Relaxed structures from a DFT study of an O dangling bond (backed by one Si) near the interface of SiO2 on the polar faces of 4H-SiC

They can include metastable forms and reference structures, such as a clean host or a free molecule. Learned potentials proposed many of the starting structures, and made any amorphous part.

A reaction's end (C91H8O63Si120), relaxed in r2SCAN:
282
Lattice="11.0972 0 0 -0.4268 11.089 0 -0.8096 0.6209 25.9901" pbc="T T T"
C 4.055 4.638 0.499
C 4.923 1.637 0.641
C 3.163 7.627 0.621
C 7.953 1.043 0.729
C 0.966 5.303 0.722
C 6.152 6.866 0.696
C 8.27 9.029 0.698
C 10.843 0.113 0.756
C 1.878 2.384 0.752
C 10.007 3.053 0.777
C 7.025 3.891 0.771
C 9.176 6.068 0.807
C 0.175 8.29 0.795
C 5.295 9.818 0.778
C 2.309 10.561 0.751
Si 3.618 2.901 1.229
Si 2.747 5.855 1.166
Si 6.588 2.177 1.342
Si 5.732 5.132 1.29
Si 7.847 7.323 1.348
Si 4.87 8.087 1.328
Si 1.888 8.82 1.337
Si 7.025 10.323 1.265
Si 1.452 0.663 1.372
Si 0.598 3.581 1.377
Si 8.73 4.319 1.384
Si -0.232 6.587 1.429
Si 9.976 9.501 1.372
Si 4.025 11.044 1.356
Si 9.625 1.366 1.488
C 2.743 5.845 3.12
C 6.586 2.153 3.229
C 3.612 2.901 3.156
C 5.721 5.114 3.189
C 7.868 7.321 3.229
C 4.87 8.074 3.211
C 1.897 8.807 3.225
C 7.026 10.313 3.185
C 4.026 11.038 3.235
C 1.46 0.67 3.252
C 9.594 1.39 3.323
C 0.611 3.611 3.255
C 8.728 4.358 3.256
C -0.229 6.574 3.282
C 9.992 9.523 3.253
Si 5.301 3.389 3.837
Si 2.333 4.128 3.816
Si 4.441 6.343 3.819
Si 1.489 7.074 3.846
Si 6.583 8.573 3.832
Si 6.162 0.431 3.856
Si 3.176 1.181 3.851
Si 0.202 1.897 3.915
Si 8.29 2.634 3.885
Si 10.437 4.846 3.886
Si 7.43 5.596 3.85
Si 9.574 7.806 3.884
Si 3.598 9.309 3.86
Si 0.611 10.028 3.875
Si 8.718 10.753 3.893
C 6.161 0.419 5.749
C 5.304 3.383 5.738
C 2.335 4.128 5.729
C 7.433 5.598 5.741
C 4.445 6.346 5.724
C 1.485 7.076 5.742
C 6.581 8.568 5.732
C 3.175 1.175 5.754
C 0.192 1.899 5.789
C 8.288 2.634 5.765
C 10.434 4.852 5.765
C 9.576 7.81 5.766
C 3.598 9.306 5.755
C 0.613 10.032 5.769
C 8.715 10.757 5.774
Si 1.473 0.671 6.401
Si 9.57 1.398 6.384
Si 6.577 2.14 6.375
Si 3.604 2.895 6.384
Si 0.631 3.631 6.378
Si 8.719 4.364 6.37
Si 5.721 5.113 6.359
Si 2.754 5.847 6.38
Si -0.225 6.581 6.37
Si 7.856 7.33 6.361
Si 4.875 8.069 6.37
Si 1.899 8.8 6.388
Si 10.002 9.534 6.397
Si 7.006 10.28 6.393
Si 4.028 11.029 6.388
C 8.721 4.362 8.247
C 5.717 5.116 8.243
C -0.222 6.587 8.246
C 7.852 7.337 8.237
C 1.47 0.674 8.29
C 9.568 1.396 8.255
C 6.572 2.131 8.258
C 3.604 2.89 8.283
C 0.635 3.633 8.256
C 2.75 5.847 8.278
C 4.877 8.068 8.265
C 1.898 8.801 8.278
C 10.002 9.54 8.28
C 7.005 10.284 8.285
C 4.025 11.025 8.284
Si 6.983 3.862 8.839
Si 9.153 6.119 8.829
Si 7.865 0.922 8.916
Si 4.873 1.656 8.94
Si 1.9 2.406 8.925
Si 10.03 3.111 8.851
Si 4.024 4.613 8.919
Si 1.044 5.352 8.911
Si 6.154 6.836 8.891
Si 3.178 7.571 8.92
Si 0.189 8.306 8.904
Si 8.287 9.051 8.905
Si 5.299 9.789 8.924
Si 2.323 10.527 8.918
Si -0.674 11.271 8.909
C 10.041 3.101 10.711
C 6.974 3.853 10.69
C 9.151 6.125 10.678
C 7.868 0.927 10.825
C 1.896 2.414 10.829
C 4.026 4.614 10.827
C 1.042 5.351 10.82
C 6.155 6.834 10.79
C 3.181 7.574 10.829
C 0.183 8.302 10.796
C 8.286 9.05 10.8
C 5.298 9.788 10.829
C 2.317 10.528 10.805
C -0.679 11.279 10.8
C 4.869 1.654 10.869
Si 8.722 4.359 11.107
Si 1.462 0.679 11.414
Si 5.759 5.096 11.396
Si -0.268 6.568 11.403
Si 7.871 7.305 11.395
Si 1.884 8.807 11.433
Si 10.003 9.55 11.405
Si 7.01 10.284 11.444
Si 9.577 1.432 11.457
Si 6.595 2.167 11.454
Si 3.588 2.903 11.504
Si 0.594 3.63 11.458
Si 2.753 5.849 11.462
Si 4.89 8.065 11.472
Si 4.01 11.002 11.488
C 8.726 4.343 12.83
C 1.465 0.682 13.264
C 5.802 5.081 13.278
C -0.298 6.541 13.307
C 7.888 7.276 13.292
C 1.862 8.806 13.313
C 10.003 9.566 13.275
C 7.01 10.284 13.332
C 9.575 1.461 13.431
C 6.608 2.178 13.388
C 0.555 3.639 13.406
C 2.772 5.864 13.371
C 4.907 8.058 13.418
C 4.007 10.984 13.414
C 3.568 2.92 13.464
Si 7.623 5.443 13.803
Si 8.347 2.881 13.888
Si 10.184 4.799 13.855
Si 4.544 6.301 13.934
Si 1.408 7.078 13.909
Si 9.584 7.823 13.857
Si 0.6 10.064 13.911
Si 8.719 10.79 13.936
Si 6.159 0.428 13.968
Si 3.142 1.147 13.983
Si 0.221 1.887 14
Si 5.331 3.409 13.962
Si 2.237 4.195 14.047
Si 6.651 8.532 13.972
Si 3.542 9.22 14.048
C 8.699 4.413 15.15
H 1.244 7.142 15.357
O 9.526 7.953 15.492
O 6.067 0.425 15.588
O 2.935 1.022 15.609
O 0.451 1.724 15.63
O 5.481 3.605 15.6
O 4.789 6.157 15.568
O 6.976 8.568 15.609
O 0.627 10.251 15.555
O 8.711 10.53 15.566
O 2.011 4.47 15.673
O 3.317 8.932 15.669
Si 8.476 9.024 16.132
H 8.66 4.453 16.234
Si 1.477 0.597 16.252
Si 5.182 4.898 16.522
Si 2.399 5.122 17.11
O 2.418 6.737 17.113
Si 3.06 8.234 17.125
Si 6.223 0.721 17.151
O 7.482 1.722 17.352
O 3.89 4.59 17.45
O 6.318 5.215 17.631
O 4.893 1.447 17.737
O 8.746 8.983 17.704
O 4.524 8.145 17.803
O 1.27 11.51 17.842
O 6.06 10.376 17.878
O 10.16 1.472 18.021
H 9.963 3.643 18.136
O 2.076 9.086 18.085
O 1.488 4.549 18.331
Si 8.728 1.844 18.374
O 9.039 3.771 18.445
Si 5.565 9.031 18.645
O 8.999 6.519 18.72
Si 8.393 8.024 18.942
Si 1.479 10.328 18.943
O 6.78 8.03 19.035
Si 4.559 2.178 19.145
Si 5.939 4.972 19.224
O 3.004 2.583 19.295
O 5.48 3.451 19.421
Si 8.823 5.113 19.49
Si 1.901 3.688 19.664
O 0.067 10.017 19.659
O 8.078 1.5 19.823
H 4.981 5.932 19.757
O 4.861 9.51 20.005
O 7.336 5.041 20.056
O 0.555 2.981 20.227
O 2.512 10.642 20.181
O 4.984 1.121 20.281
O 9.022 8.629 20.284
O 9.902 4.891 20.644
Si 4.063 10.731 20.681
Si 10.088 9.723 20.821
O 2.443 4.666 20.872
Si 8.654 1.192 21.301
Si -0.474 3.592 21.328
O 9.251 11.022 21.31
O 9.514 2.509 21.732
O 1.046 6.708 21.749
O -0.25 9.036 22.079
O 7.353 0.95 22.25
Si 1.669 5.267 22.175
O 4.53 10.657 22.232
O 0.445 4.218 22.524
Si 0.186 7.647 22.755
Si 5.616 11.526 23.083
O 9.96 6.795 23.194
O 2.552 5.547 23.499
O 5.203 1.574 23.832
O 1.134 7.924 24.043
O 8.833 4.463 24.091
O 4.088 3.705 24.215
O 9.761 2.035 24.312
O 5.089 5.99 24.313
O 3.93 8.178 24.265
O 6.673 8.251 24.273
O 2.384 10.119 24.329
O 8.7 10.38 24.327
O 6.149 10.658 24.323
O -0.008 11.236 24.327
O 2.607 1.587 24.362
Si 9.587 5.881 24.469
Si 3.682 5.185 24.608
Si 4.059 2.21 24.75
Si 5.319 7.516 24.819
Si 2.436 8.563 24.763
Si 7.31 9.674 24.838
Si 1.491 11.319 24.899
Si 9.626 11.627 24.884
Si 8.793 3.125 25.041
O 7.439 2.145 25.319
O -0.096 5.671 25.28
O 8.542 6.766 25.347
H 0.987 3.017 25.647
H 6.248 4.5 25.667
H -0.654 8.865 25.69
H 4.452 10.449 25.676

A reaction's end (C91H8O63Si120), relaxed in r2SCAN:
282
Lattice="11.0972 0 0 -0.4268 11.089 0 -0.8096 0.6209 25.9901" pbc="T T T"
C 4.059 4.634 0.5
C 4.93 1.633 0.641
C 3.169 7.624 0.621
C 7.959 1.04 0.73
C 0.97 5.3 0.721
C 6.156 6.862 0.694
C 8.274 9.026 0.695
C 10.849 0.11 0.756
C 1.884 2.381 0.752
C 10.012 3.05 0.778
C 7.031 3.888 0.771
C 9.182 6.065 0.808
C 0.181 8.287 0.796
C 5.301 9.814 0.776
C 2.316 10.559 0.751
Si 3.624 2.897 1.228
Si 2.752 5.852 1.164
Si 6.594 2.173 1.341
Si 5.736 5.128 1.288
Si 7.852 7.32 1.345
Si 4.875 8.084 1.326
Si 1.894 8.817 1.336
Si 7.031 10.32 1.264
Si 1.457 0.66 1.372
Si 0.603 3.577 1.376
Si 8.736 4.316 1.383
Si -0.227 6.584 1.428
Si 9.981 9.498 1.37
Si 4.032 11.041 1.355
Si 9.631 1.363 1.488
C 2.749 5.842 3.12
C 6.592 2.15 3.229
C 3.618 2.897 3.157
C 5.727 5.11 3.189
C 7.874 7.318 3.228
C 4.876 8.07 3.211
C 1.903 8.804 3.225
C 7.032 10.31 3.185
C 4.033 11.034 3.235
C 1.467 0.667 3.253
C 9.6 1.386 3.323
C 0.617 3.607 3.256
C 8.734 4.355 3.256
C -0.223 6.57 3.282
C 9.998 9.519 3.252
Si 5.308 3.385 3.837
Si 2.339 4.124 3.816
Si 7.436 5.593 3.849
Si 4.447 6.339 3.818
Si 1.495 7.071 3.846
Si 6.59 8.57 3.831
Si 6.169 0.427 3.855
Si 3.183 1.177 3.851
Si 0.208 1.894 3.914
Si 8.297 2.631 3.884
Si 10.443 4.842 3.886
Si 9.58 7.803 3.883
Si 3.605 9.305 3.859
Si 0.617 10.025 3.874
Si 8.725 10.749 3.892
C 6.168 0.416 5.749
C 5.311 3.38 5.739
C 2.342 4.124 5.729
C 7.441 5.595 5.742
C 4.452 6.342 5.724
C 1.492 7.072 5.743
C 6.589 8.564 5.732
C 3.183 1.172 5.755
C 0.199 1.896 5.79
C 8.296 2.631 5.766
C 10.441 4.848 5.766
C 9.583 7.806 5.766
C 3.606 9.303 5.755
C 0.62 10.028 5.77
C 8.723 10.754 5.774
Si 1.48 0.668 6.4
Si 9.577 1.395 6.384
Si 6.584 2.137 6.375
Si 3.611 2.892 6.383
Si 0.638 3.628 6.379
Si 8.726 4.36 6.371
Si 5.728 5.11 6.358
Si 2.761 5.843 6.379
Si -0.218 6.578 6.369
Si 7.863 7.327 6.361
Si 4.883 8.066 6.368
Si 1.906 8.797 6.387
Si 10.009 9.531 6.396
Si 7.014 10.277 6.393
Si 4.035 11.025 6.387
C 8.73 4.359 8.249
C 5.725 5.112 8.243
C -0.214 6.583 8.247
C 7.861 7.333 8.238
C 1.478 0.671 8.291
C 9.576 1.393 8.258
C 6.58 2.128 8.259
C 3.612 2.887 8.284
C 0.643 3.629 8.258
C 2.758 5.843 8.279
C 4.885 8.065 8.265
C 1.906 8.798 8.278
C 10.01 9.536 8.282
C 7.013 10.281 8.286
C 4.034 11.022 8.285
Si 6.991 3.859 8.84
Si 9.161 6.115 8.83
Si 7.873 0.919 8.917
Si 4.882 1.653 8.94
Si 1.909 2.402 8.925
Si 10.038 3.108 8.853
Si 4.032 4.61 8.919
Si 1.052 5.348 8.912
Si 6.163 6.832 8.891
Si 3.187 7.567 8.918
Si 0.197 8.302 8.903
Si 8.295 9.047 8.905
Si 5.308 9.785 8.923
Si 2.33 10.524 8.917
Si -0.665 11.267 8.91
C 10.049 3.097 10.716
C 6.983 3.85 10.692
C 9.16 6.121 10.68
C 7.877 0.924 10.829
C 1.906 2.411 10.833
C 4.036 4.611 10.827
C 1.05 5.345 10.824
C 6.165 6.831 10.789
C 3.191 7.569 10.825
C 0.192 8.297 10.795
C 8.294 9.047 10.802
C 5.308 9.785 10.829
C 2.326 10.526 10.806
C -0.669 11.276 10.803
C 4.879 1.652 10.87
Si 8.73 4.356 11.111
Si 1.471 0.677 11.416
Si 5.77 5.094 11.397
Si -0.259 6.563 11.405
Si 7.88 7.301 11.397
Si 1.895 8.801 11.426
Si 10.012 9.545 11.404
Si 7.019 10.281 11.447
Si 9.585 1.427 11.459
Si 6.604 2.165 11.457
Si 3.599 2.903 11.505
Si 0.602 3.623 11.463
Si 2.763 5.845 11.461
Si 4.9 8.062 11.47
Si 4.02 10.999 11.484
C 8.737 4.341 12.836
C 1.475 0.678 13.274
C 5.813 5.082 13.279
C -0.287 6.536 13.309
C 7.898 7.273 13.295
C 1.876 8.798 13.301
C 10.014 9.56 13.275
C 7.019 10.281 13.337
C 9.582 1.454 13.439
C 6.618 2.178 13.392
C 0.563 3.628 13.418
C 2.781 5.86 13.369
C 4.917 8.056 13.415
C 4.018 10.981 13.407
C 3.581 2.922 13.469
Si 7.634 5.44 13.811
Si 8.353 2.881 13.894
Si 10.193 4.795 13.864
Si 4.552 6.3 13.934
Si 1.418 7.075 13.907
Si 9.594 7.817 13.861
Si 0.616 10.047 13.896
Si 8.727 10.78 13.941
Si 6.167 0.429 13.973
Si 3.162 1.148 13.97
Si 0.224 1.875 14.002
Si 5.346 3.413 13.972
Si 6.66 8.529 13.975
Si 3.554 9.217 14.041
Si 2.245 4.196 14.052
C 8.716 4.409 15.161
H 1.259 7.149 15.354
O 9.536 7.951 15.493
O 0.67 10.214 15.544
O 6.053 0.431 15.59
O 2.958 1.029 15.603
O 5.507 3.624 15.605
O 4.788 6.163 15.565
O 6.985 8.569 15.61
O 8.732 10.525 15.575
O 0.429 1.663 15.664
O 1.993 4.48 15.67
O 3.323 8.942 15.66
Si 8.484 9.014 16.144
Si 1.532 0.548 16.232
H 8.695 4.449 16.247
Si 5.183 4.913 16.533
H 10.392 1.75 17.093
Si 2.396 5.131 17.109
O 2.438 6.748 17.108
Si 3.077 8.244 17.12
Si 6.216 0.75 17.151
O 7.443 1.787 17.315
O 3.877 4.568 17.423
O 4.88 1.462 17.748
O 6.273 5.28 17.662
O 8.752 8.968 17.712
O 4.543 8.175 17.787
O 1.225 11.508 17.834
O 6.072 10.41 17.878
O 10.009 1.53 17.954
O 2.093 9.107 18.075
O 1.495 4.576 18.335
Si 8.6 2.155 18.384
O 8.72 3.778 18.516
Si 5.573 9.066 18.641
O 8.947 6.486 18.699
Si 8.388 7.991 18.945
Si 1.476 10.328 18.946
O 6.776 8.068 19.052
Si 4.554 2.215 19.151
O 2.99 2.598 19.29
Si 5.881 5.04 19.259
O 5.486 3.484 19.423
Si 8.701 5.08 19.483
O 0.058 10.017 19.647
Si 1.878 3.7 19.66
H 4.832 5.936 19.732
O 8.151 1.455 19.775
O 4.838 9.545 19.985
O 7.228 5.233 20.14
O 0.524 2.993 20.203
O 2.498 10.672 20.178
O 4.971 1.157 20.291
O 9.044 8.589 20.282
O 9.803 4.873 20.64
Si 4.053 10.762 20.675
Si 10.088 9.697 20.817
O 2.429 4.653 20.881
Si 8.662 1.171 21.276
Si -0.521 3.605 21.295
O 9.25 10.993 21.308
O 9.512 2.482 21.727
O 1.05 6.705 21.751
O -0.231 9.035 22.076
O 7.345 0.932 22.209
Si 1.647 5.253 22.176
O 4.516 10.666 22.226
O 0.404 4.225 22.497
Si 0.192 7.644 22.755
Si 5.619 11.523 23.067
O 9.963 6.801 23.199
O 2.528 5.516 23.508
O 5.217 1.571 23.83
O 1.14 7.919 24.046
O 8.831 4.463 24.095
O 4.104 3.701 24.219
O 9.765 2.034 24.313
O 5.079 5.99 24.307
O 3.935 8.181 24.264
O 6.676 8.246 24.274
O 2.387 10.117 24.329
O 8.707 10.376 24.328
O 6.159 10.653 24.305
O -0.002 11.238 24.327
O 2.618 1.585 24.362
Si 9.589 5.88 24.467
Si 3.677 5.178 24.604
Si 4.072 2.206 24.747
Si 5.32 7.513 24.816
Si 2.44 8.561 24.762
Si 7.315 9.671 24.832
Si 1.497 11.319 24.898
Si 9.631 11.627 24.881
Si 8.797 3.124 25.04
O 7.444 2.142 25.32
O -0.094 5.665 25.28
O 8.548 6.767 25.349
H 0.993 3.013 25.647
H 6.253 4.497 25.666
H -0.648 8.861 25.69
H 4.459 10.446 25.674

A reaction's end (C91H8O63Si120), relaxed in r2SCAN:
282
Lattice="11.0972 0 0 -0.4268 11.089 0 -0.8096 0.6209 25.9901" pbc="T T T"
C 4.056 4.635 0.497
C 4.927 1.634 0.641
C 3.164 7.624 0.616
C 7.955 1.041 0.729
C 0.967 5.3 0.719
C 6.153 6.863 0.692
C 8.271 9.027 0.694
C 2.312 10.56 0.749
C 10.845 0.112 0.753
C 1.881 2.382 0.751
C 10.008 3.05 0.776
C 7.027 3.889 0.77
C 9.179 6.067 0.803
C 0.178 8.289 0.794
C 5.298 9.816 0.775
Si 3.621 2.898 1.226
Si 2.749 5.853 1.162
Si 6.591 2.175 1.341
Si 5.733 5.13 1.286
Si 7.849 7.321 1.342
Si 4.871 8.085 1.323
Si 1.89 8.818 1.333
Si 7.028 10.321 1.262
Si 1.454 0.661 1.37
Si 0.6 3.579 1.375
Si 8.733 4.317 1.38
Si -0.23 6.585 1.426
Si 9.978 9.5 1.368
Si 4.028 11.042 1.354
Si 9.628 1.365 1.486
C 2.746 5.843 3.119
C 6.589 2.151 3.229
C 3.615 2.899 3.156
C 5.723 5.112 3.188
C 7.871 7.319 3.226
C 4.872 8.072 3.209
C 1.9 8.805 3.224
C 7.029 10.312 3.184
C 4.029 11.036 3.235
C 1.463 0.668 3.252
C 9.597 1.388 3.323
C 0.614 3.609 3.255
C 8.731 4.357 3.254
C -0.226 6.572 3.281
C 9.995 9.521 3.251
Si 5.305 3.387 3.836
Si 2.336 4.126 3.815
Si 7.433 5.595 3.848
Si 4.443 6.341 3.817
Si 1.492 7.072 3.845
Si 6.586 8.571 3.829
Si 6.166 0.429 3.854
Si 3.18 1.179 3.85
Si 0.205 1.896 3.914
Si 8.294 2.633 3.883
Si 10.44 4.845 3.885
Si 9.577 7.805 3.881
Si 3.601 9.307 3.859
Si 0.614 10.027 3.873
Si 8.721 10.751 3.891
C 6.165 0.418 5.749
C 5.308 3.382 5.739
C 2.339 4.127 5.729
C 7.437 5.597 5.741
C 4.449 6.344 5.724
C 1.489 7.075 5.743
C 6.585 8.566 5.732
C 3.179 1.174 5.755
C 0.196 1.898 5.79
C 8.292 2.633 5.765
C 10.438 4.851 5.765
C 9.58 7.809 5.766
C 3.602 9.305 5.755
C 0.617 10.031 5.77
C 8.719 10.756 5.774
Si 1.477 0.67 6.401
Si 9.574 1.397 6.383
Si 6.581 2.139 6.374
Si 3.608 2.894 6.383
Si 0.635 3.63 6.378
Si 8.723 4.363 6.37
Si 5.725 5.113 6.358
Si 2.758 5.846 6.38
Si -0.221 6.58 6.369
Si 7.86 7.329 6.36
Si 4.879 8.068 6.369
Si 1.902 8.799 6.388
Si 10.006 9.533 6.396
Si 7.01 10.279 6.392
Si 4.032 11.027 6.387
C 8.726 4.362 8.248
C 5.722 5.115 8.244
C -0.217 6.587 8.248
C 7.857 7.336 8.238
C 1.475 0.674 8.292
C 9.573 1.395 8.257
C 6.577 2.13 8.259
C 3.609 2.889 8.285
C 0.64 3.633 8.258
C 2.755 5.846 8.28
C 4.881 8.067 8.267
C 1.902 8.8 8.28
C 10.007 9.539 8.282
C 7.009 10.283 8.286
C 4.03 11.024 8.286
Si 6.987 3.862 8.84
Si 9.158 6.119 8.829
Si 7.87 0.922 8.915
Si 4.878 1.655 8.941
Si 1.906 2.405 8.926
Si 10.035 3.111 8.851
Si 4.029 4.612 8.921
Si 1.049 5.352 8.913
Si 6.159 6.835 8.892
Si 3.183 7.57 8.922
Si 0.193 8.306 8.907
Si 8.293 9.05 8.905
Si 5.303 9.787 8.924
Si 2.327 10.526 8.919
Si -0.668 11.271 8.91
C 10.046 3.101 10.713
C 6.979 3.853 10.692
C 9.157 6.125 10.679
C 7.874 0.927 10.827
C 1.903 2.415 10.833
C 4.032 4.613 10.831
C 1.047 5.351 10.823
C 6.16 6.834 10.791
C 3.185 7.573 10.832
C 0.188 8.303 10.802
C 8.292 9.05 10.802
C 5.303 9.787 10.832
C 2.323 10.527 10.809
C -0.672 11.28 10.803
C 4.875 1.653 10.873
Si 8.727 4.36 11.107
Si 1.47 0.68 11.418
Si 5.765 5.097 11.399
Si -0.262 6.567 11.406
Si 7.877 7.304 11.396
Si 1.89 8.807 11.437
Si 10.008 9.552 11.408
Si 7.016 10.283 11.441
Si 9.583 1.432 11.456
Si 6.601 2.167 11.454
Si 3.595 2.904 11.509
Si 0.6 3.63 11.461
Si 2.759 5.849 11.468
Si 4.894 8.063 11.474
Si 4.014 11.001 11.49
C 8.733 4.348 12.831
C 1.474 0.683 13.269
C 5.811 5.083 13.281
C -0.292 6.542 13.31
C 7.896 7.276 13.295
C 1.867 8.806 13.319
C 10.007 9.571 13.284
C 7.017 10.282 13.332
C 9.581 1.461 13.436
C 6.615 2.177 13.392
C 0.561 3.638 13.406
C 2.779 5.863 13.378
C 4.912 8.055 13.422
C 4.011 10.982 13.42
C 3.579 2.922 13.474
Si 7.631 5.442 13.812
Si 8.355 2.887 13.884
Si 10.192 4.797 13.861
Si 4.551 6.296 13.947
Si 1.413 7.077 13.916
Si 9.591 7.825 13.856
Si 0.609 10.066 13.919
Si 8.722 10.791 13.932
Si 6.162 0.425 13.956
Si 3.15 1.15 13.992
Si 0.23 1.888 14.003
Si 5.343 3.414 13.973
Si 6.654 8.528 13.969
Si 2.242 4.194 14.054
Si 3.547 9.213 14.057
C 8.714 4.41 15.158
H 1.246 7.144 15.363
O 9.537 7.976 15.489
O 6.085 0.406 15.588
O 2.946 1.026 15.621
O 0.451 1.715 15.633
O 5.53 3.618 15.606
O 4.803 6.151 15.578
O 6.98 8.574 15.606
O 0.632 10.253 15.562
O 8.682 10.558 15.594
O 2.003 4.46 15.673
O 3.327 8.918 15.677
Si 8.475 9.013 16.143
H 8.703 4.437 16.244
Si 1.484 0.598 16.265
Si 5.193 4.896 16.547
H 8.46 0.881 16.684
Si 6.269 0.661 17.145
Si 2.398 5.092 17.119
O 2.422 6.71 17.109
Si 3.061 8.205 17.13
O 7.799 1.429 17.191
O 3.889 4.548 17.433
O 6.286 5.227 17.688
O 8.728 8.959 17.71
O 5.175 1.655 17.757
O 4.524 8.105 17.81
O 1.308 11.497 17.846
O 6.009 10.34 17.894
O 10.229 1.411 18.074
O 2.086 9.066 18.088
O 1.517 4.523 18.349
Si 8.915 2.069 18.477
O 8.726 3.703 18.455
O 8.984 6.439 18.627
Si 5.558 8.975 18.673
Si 8.408 7.933 18.92
Si 1.483 10.309 18.945
O 6.79 8 19.039
Si 4.65 2.242 19.194
O 3.072 2.571 19.272
Si 5.936 5.057 19.305
Si 8.764 5.019 19.412
O 5.489 3.534 19.593
O 0.068 9.992 19.643
Si 1.933 3.647 19.664
O 8.075 1.497 19.769
H 4.922 5.999 19.766
O 4.854 9.463 20.027
O 7.321 5.224 20.124
O 5.024 1.075 20.227
O 0.62 2.904 20.246
O 2.516 10.628 20.181
O 9.073 8.52 20.255
O 9.891 4.796 20.541
Si 4.066 10.711 20.673
Si 10.078 9.669 20.79
O 2.459 4.632 20.879
Si 8.639 1.153 21.248
Si -0.468 3.545 21.272
O 9.188 10.942 21.252
O 9.546 2.434 21.695
O 1.054 6.691 21.738
O -0.247 9.023 22.065
O 7.34 0.935 22.212
Si 1.656 5.239 22.16
O 4.516 10.664 22.228
O 0.413 4.21 22.484
Si 0.193 7.633 22.739
Si 5.618 11.522 23.07
O 9.967 6.786 23.187
O 2.528 5.511 23.501
O 5.211 1.569 23.829
O 1.14 7.917 24.03
O 8.826 4.462 24.094
O 4.108 3.702 24.22
O 9.759 2.035 24.308
O 5.076 5.992 24.305
O 3.932 8.185 24.261
O 6.674 8.247 24.272
O 2.381 10.118 24.327
O 8.704 10.378 24.325
O 6.155 10.654 24.309
O -0.006 11.241 24.324
O 2.614 1.587 24.362
Si 9.589 5.877 24.462
Si 3.674 5.178 24.599
Si 4.068 2.206 24.747
Si 5.316 7.515 24.814
Si 2.435 8.561 24.755
Si 7.313 9.671 24.831
Si 1.493 11.321 24.896
Si 9.627 11.629 24.878
Si 8.792 3.124 25.038
O 7.44 2.142 25.32
O -0.095 5.664 25.279
O 8.551 6.77 25.344
H 0.989 3.015 25.646
H 6.248 4.498 25.665
H -0.651 8.863 25.688
H 4.455 10.448 25.673
